CuGa2PSe2 (I-4m2)

CuGa2PSe2 was built from CuIn2PSe2 (I-4m2; itself a constructed crystal) by replacing In by Ga.

Structure relaxed by r2SCAN in our DFT code. Also run on that structure: the hybrid HSE06 (our DFT code). Relaxed separately: PBEsol (our DFT code) and the machine-learned potential SevenNet-0.

Computing times, on virtual CPUs of a shared AMD EPYC server
Method | k-points | One run
r2SCAN (our DFT code) | 7×7×7 | 46 s on 1 CPU
r2SCAN (VASP) | 7×7×7 | not given
PBEsol (our DFT code) | 7×7×7 | 31 s on 1 CPU
HISS (our DFT code) | 4×4×4 | 79 s on 1 CPU
HSE06 (our DFT code) | 4×4×4 | 68 s on 1 CPU
SevenNet-0 | n/a | under 1 s on 1 CPU
One run is the wall time to compute the 6-atom cell from scratch, at fixed geometry with those k-points, plus any analysis of its bands, orbitals and charges, which differs between methods.

The formation energy's elemental references include orthorhombic P.

The crystal is tetragonal (I-4m2). Its primitive cell in extended XYZ format, in Å:
6
Lattice="0 -3.8976 0 -3.8976 0 0 1.9488 -1.9488 -8.4012" pbc="T T T"
P 0 -1.949 -4.201
Cu 0 0 0
Se -1.949 -3.898 -7.011
Se -1.949 -3.898 -1.39
Ga -1.949 -1.949 -2.861
Ga 0 -3.898 -5.54

Ga has 2 P at 2.36 and 2 Se at 2.44 Å; Cu has 4 Se at 2.39 Å.

At 0 K, PBEsol finds no imaginary vibration at the zone centre.

Property | Method and value
Band gap (eV) | r2SCAN gives 0.56, HSE06 gives 1.31, PBEsol gives 0.16
Formation energy (eV/atom) | r2SCAN gives −0.548, PBEsol gives −0.431, SevenNet-0 gives −0.469
Volume per atom (Å³) | r2SCAN gives 21.27, PBEsol gives 21.01, SevenNet-0 gives 21.93
Bulk modulus (GPa) | PBEsol gives 75, SevenNet-0 gives 67
Harmonic-mean electron mass (m_e) | r2SCAN gives 0.094
Harmonic-mean hole mass (m_e) | r2SCAN gives 0.25

In r2SCAN the gap is direct; the valence edge is mainly Se p and Cu d; the conduction edge is mainly Ga s and Se s. The hybrid HISS in our DFT code disagrees on the band gap, giving 1.75 eV.